Relaxed structures from a DFT study of one added water molecule (whole or as two hydroxyls) in amorphous Ga-Zn oxide (Ga:Zn = 1:2)

They can include metastable forms and reference structures, such as a clean host or a free molecule. Learned potentials proposed many of the starting structures, and made any amorphous part.

A periodic cell (Ga24H2O85Zn48), relaxed in r2SCAN:
159
Lattice="12.448 0 0 0 12.448 0 0 0 12.448" pbc="T T T"
Zn 6.074 10.564 0.051
O 6.437 0.074 0.161
Zn 8.88 2.759 0.254
Ga 9.017 5.809 0.279
O 10.828 5.959 0.327
Zn 9.322 9.062 0.269
Zn 12.35 10.53 0.252
Ga 8.295 12.287 0.286
Zn 6.452 4.404 0.369
Ga 11.748 4.388 0.376
O 11.369 12.196 0.393
Zn 4.895 7.428 0.525
O 2.946 12.428 0.747
O 3.01 7.477 0.758
Zn 11.846 7.524 0.797
Ga 2.398 1.691 0.959
O 10.713 3.027 1.03
O 3.979 2.653 1.138
O 7.054 2.699 1.053
Zn 11.93 1.478 1.198
Zn 2.51 5.635 1.155
O 5.915 9.038 1.212
Zn 5.53 1.369 1.345
O 6.095 6.077 1.324
O 0.755 4.749 1.43
Zn 2.327 10.72 1.529
Zn 7.318 7.632 1.574
O 8.925 12.07 1.954
O 8.753 5.279 2.071
O 8.85 8.599 2.078
O 0.488 10.726 2.258
Zn 10.793 11.611 2.333
O 1.219 2.045 2.354
O 12.046 7.932 2.627
O 3.819 10.661 2.651
Ga 5.174 9.492 2.847
Zn 10.088 4.169 2.916
Zn 7.348 2.538 3.017
O 2.824 4.809 2.982
Zn 7.024 5.4 3.021
O 6.284 0.875 3.122
Zn 4.264 3.451 3.082
Ga 1.085 3.933 3.11
Zn 7.6 11.916 3.335
O 11.517 0.775 3.351
O 9.182 2.554 3.373
Ga 12.425 9.508 3.524
O 4.652 7.89 3.621
O 6.082 3.883 3.721
Ga 9.589 8.552 3.693
O 10.651 10.174 3.716
O 6.501 10.374 3.807
O 11.801 4.544 3.877
Ga 0.822 1.142 3.954
Zn 12.021 6.504 3.998
O 7.31 6.865 4.235
Zn 3.213 6.306 4.258
Zn 3.139 11.225 4.333
Ga 10.065 1.367 4.382
O 3.827 2.107 4.356
O 1.434 6.871 4.535
H 3.554 8.812 4.539
H 7.684 9.608 4.501
O 1.108 2.83 4.729
O 10.302 7.213 4.715
Zn 5.373 1.115 4.833
O 1.576 12.225 4.806
O 8.965 12.402 4.91
Ga 5.782 7.425 5.047
O 8.471 9.309 5.036
O 3.14 9.441 5.162
O 0.33 9.495 5.346
Zn 8.706 6.216 5.474
Zn 9.811 10.752 5.482
O 4.625 6.09 5.591
O 4.522 11.921 5.611
Zn 12.066 3.604 5.717
Zn 6.619 3.725 5.653
O 8.417 4.359 5.651
Zn 5.979 10.607 5.658
Zn 2.826 2.73 5.816
O 10.743 2.161 5.885
Ga 1.122 7.918 5.997
O 6.713 1.716 6.163
O 5.912 8.735 6.325
Zn 0.766 11.22 6.272
Zn 8.142 0.505 6.654
O 2.664 4.424 6.737
Zn 10.601 8.024 6.699
O 12.186 6.999 6.828
Zn 9.42 3.398 6.941
Zn 3.859 9.315 6.977
O 8.771 7.305 7.134
O 10.178 9.875 7.133
O 7.236 11.194 7.075
Ga 3.476 12.366 7.078
Ga 4.285 5.17 7.155
O 2.628 1.503 7.338
O 5.6 3.938 7.315
O 2.43 8.013 7.258
Zn 7.698 8.952 7.311
O 2.367 10.925 7.399
O 11.853 12.182 7.384
O 12.366 3.137 7.602
Ga 11.378 1.523 7.82
O 9.396 1.514 7.943
Zn 5.86 2.142 7.929
O 10.099 4.781 8.079
Zn 1.645 3.77 8.177
O 4.887 0.431 8.293
Zn 11.77 5.783 8.304
Ga 11.136 10.783 8.406
O 4.846 10.013 8.494
Ga 6.01 11.402 8.468
Ga 9.124 6.244 8.639
O 4.027 6.132 8.725
Ga 2.447 7.078 8.764
O 1.181 5.754 9.097
Zn 1.732 10.436 9.225
Zn 2.985 1.262 9.277
O 7.724 9.097 9.341
O 12.383 9.755 9.278
O 7.529 5.942 9.447
O 10.618 7.054 9.401
Zn 8.555 1.232 9.627
O 6.928 2.322 9.627
O 11.708 1.435 9.774
O 10 11.38 9.767
O 7.171 12.011 9.792
O 2.148 2.954 9.873
O 2.635 8.452 10.044
Zn 7.159 4.19 10.087
Zn 4.564 9.125 10.146
Ga 8.369 10.591 10.108
O 2.206 12.084 10.07
Zn 11.584 8.325 10.373
Zn 4.593 5.858 10.535
Zn 7.243 7.549 10.493
Ga 0.525 2.458 10.603
Zn 6.057 1.001 10.828
Ga 1.197 5.474 10.925
Zn 10.863 0.225 11.033
O 4.167 1.319 10.998
O 5.339 7.588 11.047
O 12.334 4.184 11.078
O 5.435 4.272 11.156
O 4.581 10.654 11.349
Zn 3.779 3.255 11.421
Ga 3.369 12.016 11.456
O 9.058 1.085 11.572
O 0.63 7.15 11.596
O 2.852 5.097 11.654
O 8.336 4.395 11.769
Ga 2.093 8.3 11.843
O 8.194 10.525 11.98
O 8.286 7.421 12.171
O 11.153 9.073 12.167
O 0.939 1.865 12.272
O 1.703 10.018 12.251

A periodic cell (Ga24H2O85Zn48), relaxed in HSE06:
159
Lattice="12.448 0 0 0 12.448 0 0 0 12.448" pbc="T T T"
Zn 6.071 10.566 0.043
O 6.44 0.075 0.152
Zn 8.883 2.761 0.245
Ga 9.019 5.808 0.288
O 10.826 5.948 0.34
Zn 9.316 9.06 0.26
Zn 12.355 10.52 0.265
Ga 8.292 12.282 0.276
Zn 6.459 4.409 0.364
Ga 11.751 4.386 0.373
O 11.379 12.194 0.391
Zn 4.902 7.436 0.525
O 2.945 12.424 0.738
O 3.016 7.461 0.753
Zn 11.838 7.519 0.802
Ga 2.401 1.682 0.963
O 7.057 2.702 1.047
O 10.719 3.025 1.019
O 3.974 2.643 1.139
Zn 11.939 1.479 1.184
Zn 2.506 5.625 1.151
O 5.913 9.048 1.218
Zn 5.54 1.371 1.342
O 6.102 6.081 1.324
O 0.757 4.733 1.423
Zn 2.33 10.718 1.525
Zn 7.317 7.643 1.563
O 8.92 12.055 1.938
O 8.749 5.273 2.07
O 8.871 8.571 2.068
O 1.216 2.033 2.349
O 0.491 10.718 2.259
Zn 10.792 11.619 2.334
O 12.057 7.93 2.632
O 3.813 10.656 2.659
Zn 10.09 4.161 2.909
Ga 5.173 9.5 2.852
Zn 7.35 2.542 3.008
O 2.814 4.806 2.987
Zn 7.018 5.405 3.022
O 6.288 0.879 3.119
Zn 4.26 3.451 3.095
Ga 1.082 3.926 3.103
Zn 7.604 11.923 3.328
O 11.514 0.771 3.36
O 9.183 2.55 3.373
Ga 12.426 9.506 3.522
O 4.651 7.904 3.625
O 6.087 3.881 3.719
Ga 9.599 8.55 3.682
O 10.654 10.167 3.705
O 6.504 10.377 3.801
Ga 0.818 1.134 3.943
O 11.809 4.543 3.865
Zn 12.021 6.504 4.005
Zn 3.192 6.305 4.264
O 7.289 6.853 4.251
Zn 3.146 11.219 4.348
Ga 10.065 1.372 4.383
O 3.833 2.112 4.369
H 3.568 8.817 4.545
H 7.689 9.609 4.478
O 1.423 6.877 4.561
O 1.106 2.817 4.712
O 10.297 7.216 4.712
Zn 5.373 1.111 4.829
O 1.578 12.228 4.794
O 8.969 12.408 4.908
Ga 5.765 7.424 5.048
O 8.473 9.306 5.007
O 3.149 9.436 5.169
O 0.34 9.508 5.338
Zn 8.695 6.226 5.48
Zn 9.8 10.745 5.463
O 4.603 6.103 5.598
O 4.534 11.913 5.62
Zn 12.073 3.578 5.707
Zn 6.628 3.724 5.656
O 8.42 4.367 5.672
Zn 5.997 10.599 5.656
Zn 2.811 2.714 5.822
O 10.732 2.166 5.884
Ga 1.113 7.935 6.008
O 6.714 1.716 6.163
O 5.911 8.729 6.324
Zn 0.775 11.237 6.268
Zn 8.146 0.51 6.647
O 2.662 4.411 6.741
Zn 10.583 8.04 6.683
O 12.175 7.032 6.84
Zn 9.438 3.411 6.95
Zn 3.849 9.313 6.987
Ga 4.276 5.163 7.149
O 8.77 7.309 7.144
O 10.191 9.893 7.118
O 7.238 11.199 7.076
Ga 3.494 12.36 7.083
O 2.641 1.486 7.34
O 5.588 3.938 7.304
O 2.412 8.025 7.273
Zn 7.658 8.922 7.34
O 2.373 10.934 7.403
O 11.862 12.189 7.397
O 12.367 3.116 7.595
Ga 11.38 1.521 7.833
O 9.406 1.513 7.947
Zn 5.867 2.147 7.923
O 10.114 4.795 8.087
Zn 1.629 3.781 8.181
O 4.894 0.429 8.297
Zn 11.767 5.828 8.317
Ga 11.13 10.791 8.399
O 4.86 10.01 8.49
Ga 6.013 11.404 8.461
Ga 9.132 6.246 8.643
O 4.015 6.123 8.717
Ga 2.447 7.075 8.765
O 1.179 5.76 9.103
Zn 1.71 10.465 9.218
Zn 2.972 1.264 9.278
O 12.372 9.772 9.282
O 7.541 5.942 9.444
O 10.606 7.068 9.421
O 7.719 9.1 9.352
Zn 8.554 1.235 9.625
O 6.933 2.325 9.623
O 11.711 1.437 9.785
O 9.996 11.374 9.764
O 7.172 12.01 9.783
O 2.139 2.954 9.87
Zn 7.158 4.195 10.096
O 2.642 8.425 10.058
Zn 4.551 9.129 10.146
Ga 8.365 10.597 10.102
O 2.207 12.089 10.08
Zn 11.586 8.338 10.38
Zn 4.582 5.863 10.528
Zn 7.241 7.54 10.496
Ga 0.526 2.46 10.609
Zn 6.055 0.997 10.813
Ga 1.197 5.472 10.925
Zn 10.86 0.219 11.033
O 4.169 1.321 10.995
O 5.338 7.588 11.045
O 12.341 4.183 11.083
O 5.435 4.282 11.155
O 4.582 10.663 11.341
Zn 3.786 3.257 11.423
Ga 3.378 12.025 11.452
O 9.057 1.079 11.571
O 2.849 5.095 11.646
O 0.634 7.14 11.606
O 8.339 4.401 11.772
Ga 2.094 8.285 11.848
O 8.193 10.526 11.97
O 8.288 7.412 12.171
O 11.153 9.069 12.178
O 0.954 1.871 12.271
O 1.704 9.996 12.259

A periodic cell (Ga24H2O85Zn48), relaxed in r2SCAN:
159
Lattice="12.448 0 0 0 12.448 0 0 0 12.448" pbc="T T T"
O 6.456 0.058 0.13
Zn 8.856 2.781 0.141
Zn 6.003 10.587 0.126
Zn 12.303 10.53 0.161
Ga 8.326 12.283 0.234
Zn 6.426 4.43 0.295
Ga 11.717 4.388 0.297
Ga 8.956 5.827 0.313
O 10.776 5.942 0.324
O 11.357 12.206 0.288
Zn 9.326 9.06 0.352
Zn 4.817 7.422 0.544
O 2.933 7.418 0.66
Zn 11.836 7.502 0.705
O 2.92 12.336 0.782
Ga 2.387 1.631 0.922
O 10.688 3.015 0.937
O 7.05 2.736 0.981
Zn 11.902 1.464 1.105
O 3.966 2.591 1.093
Zn 2.495 5.564 1.065
O 5.684 9.084 1.232
Zn 5.57 1.397 1.268
O 6.088 6.082 1.261
O 0.721 4.737 1.361
Zn 7.166 7.768 1.506
Zn 2.179 10.67 1.619
O 8.978 12.112 1.9
O 8.676 5.253 2.076
O 8.726 8.607 2.13
O 0.272 10.704 2.21
O 1.166 2.019 2.281
Zn 10.794 11.559 2.335
O 12.171 7.869 2.51
Zn 7.342 2.633 2.944
Zn 10.056 4.163 2.856
O 2.831 4.713 2.881
Ga 1.065 3.936 3.04
Zn 6.924 5.5 3.011
Ga 4.952 9.441 3.001
O 3.462 10.499 2.969
O 6.32 0.946 3.06
Zn 4.238 3.334 3.051
Zn 7.585 11.903 3.185
O 11.449 0.771 3.305
O 4.633 7.626 3.329
O 9.156 2.571 3.357
Ga 12.281 9.422 3.472
O 6.381 10.495 3.506
O 6.022 3.898 3.712
O 11.764 4.517 3.809
Zn 11.916 6.479 3.832
O 10.529 10.081 3.755
Ga 0.716 1.158 3.897
Ga 9.17 8.592 3.866
Zn 3.219 6.366 4.005
Zn 3.399 12.059 4.055
O 3.795 1.801 4.216
O 7.266 6.906 4.32
Ga 10.016 1.363 4.35
O 1.387 6.66 4.45
O 10.233 7.259 4.636
O 1.111 2.832 4.657
O 1.566 12.27 4.71
Zn 5.547 1.082 4.833
O 8.936 12.398 4.878
Ga 5.629 7.42 4.993
O 0.501 9.392 5.22
O 8.298 9.369 5.308
Zn 6.499 10.418 5.421
O 4.538 6.04 5.498
Zn 8.698 6.187 5.496
O 5.083 9.095 5.496
Zn 9.753 10.743 5.482
Zn 6.624 3.747 5.637
O 4.632 11.91 5.568
Zn 2.824 2.603 5.698
Zn 12.067 3.617 5.653
O 8.431 4.333 5.653
O 10.767 2.138 5.842
Ga 1.088 7.709 5.888
Zn 0.835 11.167 6.126
O 6.756 1.744 6.184
Zn 8.165 0.485 6.641
O 2.717 4.283 6.645
Zn 10.713 7.968 6.552
O 12.203 6.838 6.795
Zn 3.78 9.426 6.815
Zn 9.417 3.347 6.931
Ga 3.579 12.339 6.993
Ga 4.274 5.14 7.068
O 2.443 8.019 7.075
O 10.261 9.812 7.111
O 7.301 11.179 7.051
O 9.031 7.161 7.167
O 2.678 1.435 7.284
O 5.614 3.937 7.31
O 6.389 7.616 7.317
Zn 8.207 8.973 7.335
O 2.465 10.855 7.276
O 11.93 12.141 7.311
O 12.398 3.137 7.53
Ga 11.414 1.5 7.74
H 5.807 8.261 7.786
O 9.424 1.462 7.905
Zn 5.852 2.116 7.918
H 6.668 6.929 7.968
Zn 1.703 3.696 8.101
O 10.098 4.603 8.197
O 4.919 0.324 8.298
Zn 11.786 5.619 8.29
O 5.037 9.751 8.382
Ga 11.191 10.78 8.368
Ga 6.051 11.285 8.397
O 4.026 6.14 8.636
Ga 2.462 7.105 8.629
Ga 9.215 6.138 8.703
O 1.238 5.742 9
Zn 1.758 10.359 9.14
Zn 2.984 1.169 9.238
O 12.403 9.706 9.229
O 7.498 5.966 9.341
O 7.928 9.042 9.344
O 10.71 6.854 9.508
Zn 8.53 1.203 9.568
O 6.9 2.286 9.607
O 11.752 1.427 9.683
O 10.035 11.384 9.706
O 2.181 2.896 9.801
O 7.179 11.94 9.751
O 2.621 8.472 9.944
Zn 7.117 4.188 10.023
O 2.205 11.991 10.011
Zn 4.567 9.111 10.135
Ga 8.425 10.577 10.131
Zn 11.574 8.287 10.317
Ga 0.55 2.45 10.544
Zn 4.539 5.856 10.485
Zn 7.267 7.547 10.501
Zn 6.008 0.881 10.749
Ga 1.201 5.48 10.829
Zn 10.874 0.255 10.947
O 4.125 1.243 10.987
O 12.355 4.175 11.012
O 5.338 7.56 11.021
O 5.404 4.261 11.081
Zn 3.771 3.202 11.338
O 4.611 10.676 11.261
O 9.05 1.088 11.5
O 0.611 7.146 11.495
Ga 3.299 11.935 11.463
O 2.841 5.058 11.567
O 8.308 4.45 11.701
Ga 2.059 8.301 11.767
O 8.225 10.515 11.989
O 11.117 9.057 12.112
O 0.968 1.809 12.192
O 8.258 7.45 12.191
O 1.697 10.009 12.257

A periodic cell (Ga24H2O85Zn48), relaxed in HSE06:
159
Lattice="12.448 0 0 0 12.448 0 0 0 12.448" pbc="T T T"
O 6.455 0.06 0.118
Zn 8.856 2.784 0.137
Zn 6.005 10.584 0.111
Zn 12.303 10.521 0.175
Ga 8.319 12.282 0.226
Zn 6.429 4.434 0.295
Ga 11.717 4.389 0.293
Ga 8.956 5.825 0.321
O 10.774 5.936 0.336
Zn 9.311 9.058 0.343
O 11.368 12.206 0.289
Zn 4.829 7.429 0.538
O 2.946 7.399 0.645
Zn 11.83 7.497 0.714
O 2.909 12.338 0.762
Ga 2.385 1.627 0.919
O 10.692 3.017 0.927
O 7.05 2.736 0.978
Zn 11.91 1.468 1.091
O 3.96 2.581 1.093
Zn 2.492 5.553 1.058
O 5.694 9.085 1.231
Zn 5.576 1.396 1.263
O 6.093 6.084 1.267
O 0.722 4.724 1.352
Zn 7.17 7.768 1.519
Zn 2.182 10.671 1.608
O 8.97 12.095 1.885
O 8.676 5.247 2.075
O 8.742 8.592 2.13
O 0.278 10.704 2.213
O 1.162 2.009 2.274
Zn 10.794 11.57 2.337
O 12.178 7.874 2.518
Zn 7.341 2.623 2.937
Zn 10.058 4.153 2.851
O 2.819 4.71 2.883
O 3.477 10.512 2.948
Ga 1.06 3.929 3.031
Zn 6.922 5.484 3.012
Ga 4.954 9.448 2.99
O 6.316 0.941 3.056
Zn 4.23 3.331 3.061
Zn 7.58 11.903 3.177
O 11.445 0.771 3.315
O 4.614 7.646 3.333
O 9.155 2.568 3.359
Ga 12.29 9.426 3.471
O 6.386 10.484 3.505
O 6.024 3.884 3.713
O 11.774 4.517 3.796
Zn 11.926 6.482 3.841
O 10.539 10.083 3.752
Ga 0.713 1.152 3.885
Ga 9.2 8.601 3.855
Zn 3.203 6.366 4.01
Zn 3.394 12.045 4.068
O 3.793 1.805 4.225
O 7.238 6.89 4.321
Ga 10.013 1.366 4.351
O 1.382 6.686 4.468
O 1.107 2.821 4.639
O 10.234 7.258 4.632
O 1.562 12.274 4.701
Zn 5.54 1.081 4.83
O 8.94 12.401 4.877
Ga 5.608 7.416 4.979
O 0.503 9.408 5.217
O 8.316 9.354 5.298
Zn 6.515 10.384 5.416
O 4.518 6.048 5.501
Zn 8.676 6.205 5.497
O 5.092 9.082 5.515
Zn 9.747 10.741 5.475
Zn 12.072 3.587 5.642
Zn 6.636 3.746 5.64
O 4.63 11.91 5.569
Zn 2.805 2.586 5.708
O 8.433 4.346 5.673
O 10.751 2.141 5.841
Ga 1.088 7.739 5.898
Zn 0.848 11.183 6.132
O 6.754 1.741 6.179
Zn 10.699 7.979 6.535
Zn 8.164 0.489 6.633
O 2.713 4.27 6.65
O 12.206 6.884 6.809
Zn 3.792 9.418 6.832
Zn 9.437 3.364 6.939
O 7.311 11.172 7.044
Ga 3.597 12.329 7.002
Ga 4.264 5.133 7.061
O 2.441 8.027 7.087
O 10.257 9.824 7.111
O 9.033 7.163 7.169
O 2.69 1.415 7.286
O 5.6 3.933 7.296
O 6.395 7.617 7.346
Zn 8.215 8.971 7.344
O 2.475 10.857 7.282
O 11.93 12.141 7.322
O 12.401 3.103 7.518
Ga 11.411 1.492 7.751
H 5.823 8.268 7.809
O 9.43 1.461 7.908
Zn 5.859 2.12 7.911
H 6.678 6.936 7.995
Zn 1.681 3.713 8.103
O 10.12 4.624 8.198
O 4.934 0.316 8.295
Zn 11.78 5.682 8.304
O 5.051 9.753 8.389
Ga 11.186 10.781 8.368
Ga 6.064 11.282 8.384
O 4.008 6.122 8.631
Ga 2.461 7.104 8.63
Ga 9.216 6.142 8.7
O 1.232 5.75 9.006
Zn 1.749 10.365 9.14
Zn 2.956 1.169 9.236
O 12.396 9.714 9.231
O 7.508 5.966 9.342
O 7.933 9.047 9.354
O 10.69 6.88 9.518
Zn 8.53 1.21 9.568
O 6.904 2.29 9.601
O 11.751 1.429 9.694
O 10.039 11.376 9.711
O 7.185 11.94 9.739
O 2.167 2.897 9.795
Zn 7.116 4.193 10.034
O 2.623 8.458 9.951
O 2.206 11.988 10.017
Zn 4.561 9.112 10.136
Ga 8.426 10.584 10.127
Zn 11.574 8.299 10.331
Ga 0.543 2.457 10.545
Zn 4.536 5.858 10.476
Zn 7.273 7.545 10.504
Zn 6.007 0.878 10.729
Ga 1.2 5.479 10.83
Zn 10.872 0.25 10.951
O 4.125 1.247 10.974
O 12.355 4.178 11.013
O 5.34 7.559 11.014
O 5.404 4.268 11.083
Zn 3.772 3.205 11.327
O 4.604 10.675 11.264
O 9.049 1.084 11.501
O 0.614 7.138 11.503
Ga 3.312 11.949 11.452
O 2.836 5.054 11.557
O 8.307 4.455 11.709
Ga 2.06 8.288 11.771
O 8.219 10.519 11.979
O 11.112 9.052 12.128
O 0.976 1.827 12.189
O 8.256 7.441 12.198
O 1.688 9.984 12.265
